Relaxed crystal structures

WB2Se3S (P3m1), relaxed in rev-vdW-DF2:
{"group": "P3m1", "cell": {"a": 3.227, "c": 13.523}, "sites": [["W", "1a", 0, 0, 0], ["Se", "1b", "1/3", "2/3", 0.1268], ["Se", "1b", "1/3", "2/3", 0.8734], ["S", "1a", 0, 0, 0.368], ["B", "1b", "1/3", "2/3", 0.4281], ["B", "1b", "1/3", "2/3", 0.5527], ["Se", "1c", "2/3", "1/3", 0.6223]]}

WB2Se3S (P3m1), relaxed in r2SCAN+rVV10:
{"group": "P3m1", "cell": {"a": 3.223, "c": 13.594}, "sites": [["W", "1a", 0, 0, 0], ["Se", "1b", "1/3", "2/3", 0.1247], ["Se", "1b", "1/3", "2/3", 0.8754], ["S", "1a", 0, 0, 0.3693], ["B", "1b", "1/3", "2/3", 0.4285], ["B", "1b", "1/3", "2/3", 0.5524], ["Se", "1c", "2/3", "1/3", 0.6205]]}

WB2Se2S2 (P-6m2), relaxed in rev-vdW-DF2:
{"group": "P-6m2", "cell": {"a": 3.157, "c": 13.454}, "sites": [["W", "1a", 0, 0, 0], ["Se", "2h", "1/3", "2/3", 0.1295], ["S", "2g", 0, 0, 0.3738], ["B", "2h", "1/3", "2/3", 0.436]]}

WB2Se2S2 (P3m1), relaxed in rev-vdW-DF2:
{"group": "P3m1", "cell": {"a": 3.168, "c": 13.429}, "sites": [["W", "1a", 0, 0, 0], ["Se", "1b", "1/3", "2/3", 0.1294], ["Se", "1b", "1/3", "2/3", 0.8707], ["S", "1a", 0, 0, 0.3733], ["B", "1b", "1/3", "2/3", 0.4344], ["B", "1b", "1/3", "2/3", 0.5604], ["S", "1c", "2/3", "1/3", 0.6215]]}

W2B2Se5S (P3m1), relaxed in rev-vdW-DF2:
{"group": "P3m1", "cell": {"a": 3.251, "c": 19.987}, "sites": [["W", "1a", 0, 0, 0], ["Se", "1b", "1/3", "2/3", 0.0853], ["Se", "1b", "1/3", "2/3", 0.9148], ["S", "1a", 0, 0, 0.2458], ["B", "1c", "2/3", "1/3", 0.2862], ["B", "1c", "2/3", "1/3", 0.3705], ["Se", "1b", "1/3", "2/3", 0.4173], ["Se", "1c", "2/3", "1/3", 0.5837], ["W", "1b", "1/3", "2/3", 0.6689], ["Se", "1c", "2/3", "1/3", 0.7542]]}

HfSeS (P3m1), relaxed in rev-vdW-DF2:
{"group": "P3m1", "cell": {"a": 3.679, "c": 6.016}, "sites": [["Hf", "1a", 0, 0, 0], ["S", "1b", "1/3", "2/3", 0.2329], ["Se", "1c", "2/3", "1/3", 0.729]]}

WB2Se3S (Cm), relaxed in rev-vdW-DF2:
{"group": "Cm", "cell": {"a": 17.718, "b": 3.22, "c": 13.202, "beta": 89.8}, "sites": [["W", "2a", 0.5273, 0, 0], ["W", "2a", 0.1948, 0, 0.0003], ["W", "2a", 0.8603, 0, 0.0013], ["Se", "2a", 0.0843, 0, 0.1265], ["Se", "2a", 0.7503, 0, 0.1287], ["Se", "2a", 0.4171, 0, 0.1282], ["Se", "2a", 0.0852, 0, 0.8733], ["Se", "2a", 0.7516, 0, 0.8727], ["Se", "2a", 0.4169, 0, 0.8743], ["Se", "2a", 0.9763, 0, 0.641], ["S", "2a", 0.3219, 0, 0.5973], ["Se", "2a", 0.6403, 0, 0.6092], ["Se", "2a", 0.5272, 0, 0.3568], ["S", "2a", 0.1817, 0, 0.3958], ["S", "2a", 0.869, 0, 0.3964], ["B", "2a", 0.4277, 0, 0.5668], ["B", "2a", 0.4284, 0, 0.4388], ["B", "2a", 0.7993, 0, 0.5122], ["B", "2a", 0.0763, 0, 0.4316], ["B", "2a", 0.0752, 0, 0.5596], ["B", "2a", 0.7086, 0, 0.4767]]}
